Relaxed structures: Pnma Sr3GeO(100) on F-43m BN(110)

1 cell of Sr3GeO(100) on 8 of BN(110), with [001] along [001]; the film is strained by +1.4% and +1.3% in the plane and −0.6% along its normal. The learned potential PET-MAD placed the film on the substrate, for up to three pairs of terminations. DFT then relaxed up to 6 Å on each side of the interface, with the rest of the substrate held and the rest of the film rigid, and the same atoms of each slab alone.

The strained slab of Pnma Sr3GeO(100) alone (14 Ge, 14 O and 42 Sr atoms), relaxed in r2SCAN+rVV10:
70
Lattice="0 7.2211 0 -10.2122 0 0 0 0 38.4" pbc="T T F"
Sr -7.729 1.69 7.311
Sr -2.509 1.689 7.309
Sr -0.012 6.338 8.588
Sr -5.119 6.754 8.729
O -7.722 6.851 8.652
O -2.516 6.85 8.651
Ge -5.119 2.783 8.755
Ge -0.013 2.88 8.825
Sr -7.496 4.598 10.027
Sr -2.74 4.598 10.025
Sr -7.902 0.982 10.674
Sr -2.335 0.982 10.673
Ge -5.119 6.605 12.033
Sr -5.118 2.723 12.142
O -7.682 3.064 12.147
O -2.554 3.064 12.145
Sr -0.012 3.426 12.143
Ge -0.012 6.623 12.248
Sr -7.375 5.031 13.727
Sr -2.862 5.031 13.722
Sr -7.966 1.419 14.072
Sr -2.269 1.419 14.069
Ge -5.11 3.06 15.56
Sr -0.012 6.25 15.626
O -7.671 6.655 15.665
O -2.562 6.652 15.666
Sr -5.111 7.057 15.707
Ge -0.013 3.026 15.766
Sr -7.366 4.67 17.262
Sr -2.853 4.666 17.259
Sr -7.964 1.058 17.607
Sr -2.262 1.057 17.608
Ge -5.124 6.637 19.096
Sr -5.119 2.64 19.243
O -7.666 3.043 19.203
O -2.563 3.043 19.2
Sr -0.004 3.447 19.161
Ge -0.009 6.672 19.306
Sr -7.375 5.031 20.799
Sr -2.862 5.031 20.794
Sr -7.966 1.419 21.144
Sr -2.269 1.419 21.142
Ge -5.11 3.06 22.633
Sr -0.012 6.25 22.699
O -7.671 6.655 22.738
O -2.562 6.652 22.738
Ge -0.013 3.026 22.839
Sr -5.111 7.057 22.78
Sr -7.366 4.67 24.334
Sr -2.853 4.666 24.332
Sr -7.964 1.058 24.68
Sr -2.262 1.057 24.681
Ge -5.116 6.681 26.103
Sr -5.112 2.639 26.268
O -7.653 3.032 26.259
O -2.572 3.03 26.259
Sr -0.006 3.39 26.273
Ge -0.006 6.718 26.364
Sr -7.39 5.117 27.722
Sr -2.836 5.117 27.72
Sr -7.868 1.501 28.379
Sr -2.355 1.501 28.38
Ge -5.113 3.165 29.577
Ge -0.008 3.291 29.684
Sr -0.009 6.511 29.679
O -7.612 6.465 29.765
O -2.62 6.465 29.765
Sr -5.114 7.038 29.907
Sr -7.598 4.394 31.078
Sr -2.631 4.392 31.08

The strained slab of Pnma Sr3GeO(100) alone (14 Ge, 14 O and 42 Sr atoms), relaxed in r2SCAN+rVV10:
70
Lattice="0 7.2211 0 -10.2122 0 0 0 0 38.4" pbc="T T F"
Sr -7.51 2.321 7.241
Sr -2.436 4.526 7.309
O -7.476 0.186 8.506
Sr -9.976 6.735 8.54
O -2.383 6.618 8.594
Sr -4.954 7.161 8.578
Ge -4.922 3.331 8.799
Ge -10.005 3.449 8.77
Sr -2.165 1.653 10.022
Sr -7.278 5.115 10.291
Sr -7.753 1.495 10.471
Sr -2.597 5.329 10.638
Ge -10.075 6.947 12.017
Sr -4.922 2.956 12.108
O -7.489 3.335 12.161
O -2.394 3.288 12.157
Sr -10.059 3.697 12.157
Ge -5.019 6.911 12.158
Sr -7.797 1.338 13.72
Sr -2.099 1.338 13.725
Sr -7.204 4.95 14.068
Sr -2.69 4.95 14.07
Sr -4.948 0.119 15.625
Ge -10.046 3.309 15.559
Sr -10.046 6.534 15.706
O -7.497 6.938 15.665
O -2.395 6.935 15.664
Ge -4.949 3.344 15.765
Sr -7.788 1.703 17.258
Sr -2.089 1.7 17.261
Sr -7.198 5.312 17.607
Sr -2.687 5.312 17.606
Ge -10.06 6.953 19.095
Sr -4.94 2.922 19.16
O -7.499 3.326 19.199
O -2.39 3.327 19.201
Sr -10.054 3.729 19.242
Ge -4.945 6.918 19.305
Sr -7.797 1.338 20.793
Sr -2.099 1.338 20.798
Sr -7.204 4.95 21.141
Sr -2.69 4.95 21.143
Ge -10.046 3.309 22.632
Sr -4.948 0.119 22.698
O -7.497 6.938 22.737
O -2.395 6.935 22.737
Ge -4.949 3.344 22.838
Sr -10.046 6.534 22.778
Sr -7.788 1.703 24.331
Sr -2.089 1.7 24.333
Sr -7.198 5.312 24.68
Sr -2.687 5.312 24.679
Sr -4.936 2.928 26.235
O -7.508 3.324 26.239
Ge -9.975 6.971 26.195
O -2.392 3.355 26.25
Sr -10.071 3.709 26.299
Ge -4.914 6.916 26.362
Sr -2.164 1.316 27.754
Sr -7.201 5.15 27.925
Sr -7.735 1.539 28.118
Sr -2.649 4.981 28.376
Ge -10.096 3.326 29.62
Ge -5.014 3.213 29.653
O -2.407 0.046 29.824
O -7.522 6.474 29.899
Sr -10.053 6.692 29.863
Sr -5.026 7.164 29.905
Sr -2.359 2.15 31.084
Sr -7.501 4.317 31.145
